Relaxed crystal structures

ThSiI (P-3m1), relaxed in r2SCAN+rVV10:
{"group": "P-3m1", "cell": {"a": 4.186, "c": 11.667}, "sites": [["Th", "2c", 0, 0, 0.1582], ["Si", "2d", "1/3", "2/3", -0.0005], ["I", "2d", "1/3", "2/3", 0.6474]]}

RhTeI (P3m1), relaxed in r2SCAN+rVV10:
{"group": "P3m1", "cell": {"a": 3.883, "c": 6.377}, "sites": [["Rh", "1a", 0, 0, 0], ["Te", "1c", "2/3", "1/3", 0.7861], ["I", "1b", "1/3", "2/3", 0.2508]]}

CoTeI (P3m1), relaxed in r2SCAN+rVV10:
{"group": "P3m1", "cell": {"a": 3.748, "c": 6.414}, "sites": [["Co", "1a", 0, 0, 0], ["Te", "1c", "2/3", "1/3", 0.7893], ["I", "1b", "1/3", "2/3", 0.2323]]}

AtIBr (P-1), relaxed in r2SCAN+rVV10:
{"group": "P-1", "cell": {"a": 12.653, "b": 11.088, "c": 4.329, "alpha": 72.57, "beta": 66.56, "gamma": 89.03}, "sites": [["I", "2i", 0.1138, 0.9965, -0.0117], ["Br", "2i", 0.358, 0.981, -0.0272], ["At", "2i", 0.3786, 0.2229, -0.0133], ["I", "2i", 0.3868, 0.4939, 0.0095], ["Br", "2i", 0.1447, 0.4762, 0.0094], ["At", "2i", 0.1265, 0.722, -0.0012]]}

SeAtI (Cm), relaxed in r2SCAN+rVV10:
{"group": "Cm", "cell": {"a": 4.357, "b": 7.422, "c": 7.213, "beta": 107.5}, "sites": [["Se", "2a", 0, 0, 0], ["At", "2a", 0.7574, 0, 0.299], ["I", "2a", 0.4813, 0, 0.7054]]}

TeAtI (Fmm2), relaxed in r2SCAN+rVV10:
{"group": "Fmm2", "cell": {"a": 4.233, "b": 7.673, "c": 15.035}, "sites": [["Te", "4a", 0, 0, 0], ["At", "4a", 0, 0, 0.3546], ["I", "4a", 0, 0, 0.6423]]}

PdIBr (Pc), relaxed in r2SCAN+rVV10:
{"group": "Pc", "cell": {"a": 6.192, "b": 4.342, "c": 6.851, "beta": 110.15}, "sites": [["Pd", "2a", 0, 0.7425, 0], ["I", "2a", 0.2589, 0.1019, 0.2883], ["Br", "2a", 0.7582, 0.4077, 0.7117]]}

PdICl (Pc), relaxed in r2SCAN+rVV10:
{"group": "Pc", "cell": {"a": 5.91, "b": 4.367, "c": 6.676, "beta": 110.81}, "sites": [["Pd", "2a", 0, 0.7354, 0], ["I", "2a", 0.2692, 0.103, 0.2882], ["Cl", "2a", 0.7668, 0.4145, 0.713]]}

PdIF (Pc), relaxed in r2SCAN+rVV10:
{"group": "Pc", "cell": {"a": 5.041, "b": 4.473, "c": 6.301, "beta": 115.63}, "sites": [["Pd", "2a", 0, 0.7209, 0], ["I", "2a", 0.3031, 0.1186, 0.2898], ["F", "2a", 0.7914, 0.4198, 0.7192]]}

PdICl (P21/c), relaxed in r2SCAN+rVV10:
{"group": "P2_1/c", "cell": {"a": 6.216, "b": 8.266, "c": 6.547, "beta": 105.01}, "sites": [["Pd", "4e", 0.2551, 0.1355, 1.0016], ["I", "4e", 0.0175, 0.9135, 0.7662], ["Cl", "4e", 0.4679, 0.1749, 0.7505]]}

PdICl (R-3), relaxed in r2SCAN+rVV10:
{"group": "R-3", "cell": {"a": 13.911, "c": 9.027}, "sites": [["Pd", "18f", 0.1619, 0.1093, 0.1641], ["I", "18f", 0.2856, 0.0622, -0.0041], ["Cl", "18f", 0.1058, 0.9479, 0.3115]]}

PdICl (P-1), relaxed in r2SCAN+rVV10:
{"group": "P-1", "cell": {"a": 4.278, "b": 6.689, "c": 7.221, "alpha": 106.77, "beta": 60.16, "gamma": 101.08}, "sites": [["Pd", "2i", -0.0067, -0.0008, 0.2665], ["I", "2i", 0.1293, 0.2634, 1.0339], ["Cl", "2i", 0.1281, 0.2495, 0.5267]]}
